Relaxed structures: I4/mmm SrO2(001) on R-3m Sb2Te2Se(0001)

6 cells of SrO2(001) on 5 of Sb2Te2Se(0001), with [010] along [10-10]; the film is strained by +3.0% and −0.9% in the plane and −0.3% along its normal. The learned potential PET-MAD placed the film on the substrate, for up to three pairs of terminations. DFT then relaxed up to 6 Å on each side of the interface, with the rest of the substrate held and the rest of the film rigid, and the same atoms of each slab alone.

The interface (72 O, 30 Sb, 15 Se, 36 Sr and 30 Te atoms), relaxed in r2SCAN+rVV10:
183
Lattice="0 7.273 0 -10.4977 -3.6365 0 0 0 61.44" pbc="T T F"
Te -8.393 -0.001 6.629
Te -4.194 -0.001 6.629
Te -10.493 3.635 6.629
Te -6.294 3.635 6.629
Te -2.095 3.635 6.629
Sb -8.394 -2.423 8.353
Sb -10.494 1.214 8.353
Sb -6.295 1.213 8.353
Sb -2.096 1.214 8.353
Sb -4.195 4.85 8.353
Se -10.492 -1.21 10.149
Se -6.293 -1.21 10.149
Se -8.392 2.427 10.149
Se -4.193 2.427 10.149
Se -2.094 6.063 10.149
Sb -8.398 0 11.943
Sb -4.199 0 11.943
Sb 0 0 11.943
Sb -6.299 3.636 11.943
Sb -2.099 3.637 11.943
Te -8.398 -2.424 13.677
Te -6.299 1.212 13.677
Te -2.099 1.212 13.677
Te -4.199 4.849 13.677
Te 0 4.849 13.677
Te -6.299 -1.212 16.786
Te -8.398 2.424 16.786
Te -4.199 2.424 16.786
Te 0 2.424 16.786
Te -2.099 6.061 16.786
Sb -8.398 0 18.521
Sb -4.199 0 18.521
Sb 0 0 18.521
Sb -6.299 3.636 18.521
Sb -2.099 3.637 18.521
Se -8.398 -2.424 20.302
Se -6.299 1.212 20.302
Se -2.099 1.212 20.302
Se -4.199 4.849 20.302
Se 0 4.849 20.302
Sb -6.299 -1.212 22.083
Sb -8.398 2.424 22.083
Sb -4.199 2.424 22.083
Sb 0 2.424 22.083
Sb -2.099 6.061 22.083
Te -8.398 0 23.818
Te -4.199 0 23.818
Te 0 0 23.818
Te -6.299 3.636 23.818
Te -2.099 3.637 23.818
Te -8.398 -2.424 26.927
Te -6.299 1.212 26.927
Te -2.099 1.212 26.927
Te -4.199 4.849 26.927
Te 0 4.849 26.927
Sb -6.299 -1.212 28.661
Sb -8.398 2.424 28.661
Sb -4.199 2.424 28.661
Sb 0 2.424 28.661
Sb -2.099 6.061 28.661
Se -4.197 -0.01 30.449
Se -10.495 3.616 30.439
Se -6.295 3.626 30.449
Se -8.397 0.004 30.465
Se -2.095 3.64 30.465
Sb -6.316 1.183 32.237
Sb -4.181 4.819 32.238
Sb 0 4.821 32.225
Sb -8.389 -2.459 32.257
Sb -2.11 1.178 32.257
Te -10.494 -1.235 33.957
Te -6.303 -1.235 33.962
Te -8.389 2.405 33.973
Te -4.189 2.402 33.962
Te -2.101 6.041 33.972
O -8.742 0.582 36.745
O -5.242 0.586 36.743
O -1.742 0.578 36.747
O -8.741 4.211 36.747
O -5.241 4.223 36.742
O -1.741 4.223 36.744
Sr -10.49 -1.237 37.538
Sr -6.993 -1.236 37.533
Sr -10.49 2.399 37.531
Sr -6.988 2.4 37.529
Sr -3.488 2.4 37.532
Sr -3.493 6.036 37.529
O -8.74 0.581 38.245
O -5.24 0.579 38.243
O -1.741 0.587 38.247
O -8.742 4.227 38.247
O -5.242 4.215 38.243
O -1.742 4.214 38.244
O -10.495 -1.234 40.053
O -6.995 -1.235 40.053
O -10.496 2.401 40.052
O -6.997 2.401 40.052
O -3.498 2.404 40.053
O -3.496 6.04 40.052
Sr -8.741 0.581 40.786
Sr -5.242 0.583 40.785
Sr -1.743 0.583 40.786
Sr -8.741 4.218 40.786
Sr -5.242 4.219 40.785
Sr -1.743 4.219 40.786
O -10.487 -1.237 41.536
O -6.988 -1.237 41.536
O -10.487 2.399 41.536
O -6.988 2.399 41.536
O -3.489 2.399 41.536
O -3.489 6.036 41.536
O -8.738 0.581 43.35
O -5.238 0.581 43.35
O -1.739 0.581 43.35
O -8.738 4.218 43.35
O -5.238 4.218 43.35
O -1.739 4.218 43.35
Sr -10.487 -1.237 44.098
Sr -6.988 -1.237 44.098
Sr -10.487 2.399 44.098
Sr -6.988 2.399 44.098
Sr -3.489 2.399 44.098
Sr -3.489 6.036 44.098
O -8.738 0.581 44.847
O -5.238 0.581 44.847
O -1.739 0.581 44.847
O -8.738 4.218 44.847
O -5.238 4.217 44.847
O -1.739 4.218 44.847
O -10.487 -1.237 46.661
O -6.988 -1.237 46.661
O -10.487 2.399 46.661
O -6.988 2.399 46.661
O -3.489 2.399 46.661
O -3.489 6.036 46.661
Sr -8.738 0.581 47.409
Sr -5.238 0.581 47.409
Sr -1.739 0.581 47.409
Sr -8.738 4.217 47.409
Sr -5.238 4.217 47.409
Sr -1.739 4.217 47.409
O -10.487 -1.237 48.158
O -6.988 -1.237 48.158
O -10.487 2.399 48.158
O -6.988 2.399 48.158
O -3.489 2.399 48.158
O -3.489 6.036 48.158
O -8.738 0.581 49.971
O -5.238 0.581 49.971
O -1.739 0.581 49.971
O -8.738 4.218 49.971
O -5.238 4.218 49.971
O -1.739 4.218 49.971
Sr -6.998 -1.238 50.711
Sr -6.998 2.398 50.711
Sr -3.499 2.398 50.711
Sr 0 2.398 50.711
Sr -3.499 6.035 50.711
Sr 0 6.035 50.711
O -8.753 0.583 51.461
O -5.253 0.583 51.461
O -1.754 0.583 51.461
O -8.753 4.22 51.461
O -5.253 4.22 51.461
O -1.754 4.22 51.461
O -10.491 -1.243 53.284
O -6.991 -1.242 53.284
O -10.491 2.394 53.284
O -6.991 2.394 53.284
O -3.492 2.394 53.284
O -3.492 6.03 53.284
Sr -8.745 0.572 53.993
Sr -5.245 0.572 53.993
Sr -1.746 0.572 53.993
Sr -8.745 4.209 53.993
Sr -5.245 4.209 53.993
Sr -1.746 4.209 53.993
O -10.496 -1.246 54.791
O -6.996 -1.246 54.791
O -10.496 2.39 54.791
O -6.996 2.39 54.791
O -3.497 2.39 54.791
O -3.497 6.027 54.791

The strained slab of I4/mmm SrO2(001) alone (72 O and 36 Sr atoms), relaxed in r2SCAN+rVV10:
108
Lattice="0 7.273 0 -10.4977 -3.6365 0 0 0 32" pbc="T T F"
O -8.738 0.583 6.981
O -5.239 0.581 6.982
O -1.74 0.582 6.982
O -8.738 4.219 6.982
O -5.239 4.218 6.982
O -1.74 4.218 6.982
Sr -10.487 -1.237 7.781
Sr -6.988 -1.237 7.782
Sr -10.488 2.4 7.782
Sr -6.988 2.4 7.781
Sr -3.489 2.399 7.781
Sr -3.489 6.036 7.781
O -8.738 0.582 8.483
O -5.239 0.583 8.483
O -1.739 0.583 8.483
O -8.738 4.218 8.483
O -5.239 4.219 8.483
O -1.74 4.219 8.483
O -10.493 -1.228 10.299
O -6.994 -1.228 10.299
O -10.493 2.409 10.299
O -6.994 2.408 10.299
O -3.494 2.408 10.299
O -3.495 6.045 10.299
Sr -8.738 0.585 11.036
Sr -5.239 0.584 11.036
Sr -1.74 0.585 11.035
Sr -8.739 4.222 11.036
Sr -5.239 4.22 11.035
Sr -1.74 4.221 11.036
O -10.483 -1.236 11.783
O -6.984 -1.236 11.783
O -10.483 2.4 11.783
O -6.984 2.4 11.783
O -3.485 2.4 11.783
O -3.485 6.037 11.783
O -8.733 0.582 13.596
O -5.234 0.582 13.596
O -1.735 0.582 13.596
O -8.733 4.218 13.596
O -5.234 4.218 13.596
O -1.735 4.218 13.596
Sr -10.483 -1.237 14.345
Sr -6.984 -1.237 14.345
Sr -10.483 2.4 14.345
Sr -6.984 2.4 14.345
Sr -3.484 2.4 14.345
Sr -3.484 6.036 14.345
O -8.733 0.582 15.094
O -5.234 0.582 15.094
O -1.735 0.582 15.094
O -8.733 4.218 15.094
O -5.234 4.218 15.094
O -1.735 4.218 15.094
O -10.483 -1.236 16.907
O -6.984 -1.236 16.907
O -10.483 2.4 16.907
O -6.984 2.4 16.907
O -3.484 2.4 16.907
O -3.484 6.037 16.907
Sr -8.733 0.582 17.656
Sr -5.234 0.582 17.656
Sr -1.735 0.582 17.656
Sr -8.733 4.218 17.656
Sr -5.234 4.218 17.656
Sr -1.735 4.218 17.656
O -10.483 -1.236 18.405
O -6.984 -1.236 18.405
O -10.483 2.4 18.405
O -6.984 2.4 18.405
O -3.485 2.4 18.405
O -3.485 6.037 18.405
O -8.733 0.582 20.218
O -5.234 0.582 20.218
O -1.735 0.582 20.218
O -8.733 4.218 20.218
O -5.234 4.218 20.218
O -1.735 4.218 20.218
Sr -10.493 -1.238 20.957
Sr -6.994 -1.238 20.957
Sr -10.493 2.399 20.957
Sr -6.994 2.399 20.957
Sr -3.495 2.399 20.957
Sr -3.495 6.035 20.957
O -8.748 0.584 21.707
O -5.249 0.584 21.707
O -1.75 0.584 21.707
O -8.748 4.221 21.707
O -5.249 4.221 21.707
O -1.75 4.221 21.707
O -10.486 -1.242 23.53
O -6.987 -1.242 23.53
O -10.486 2.395 23.53
O -6.987 2.395 23.53
O -3.488 2.395 23.53
O -3.488 6.031 23.53
Sr -8.74 0.573 24.24
Sr -5.241 0.573 24.24
Sr -1.742 0.573 24.24
Sr -8.74 4.209 24.24
Sr -5.241 4.209 24.24
Sr -1.742 4.209 24.24
O -10.491 -1.245 25.037
O -6.992 -1.245 25.037
O -10.491 2.391 25.037
O -6.992 2.391 25.037
O -3.493 2.391 25.037
O -3.493 6.028 25.037
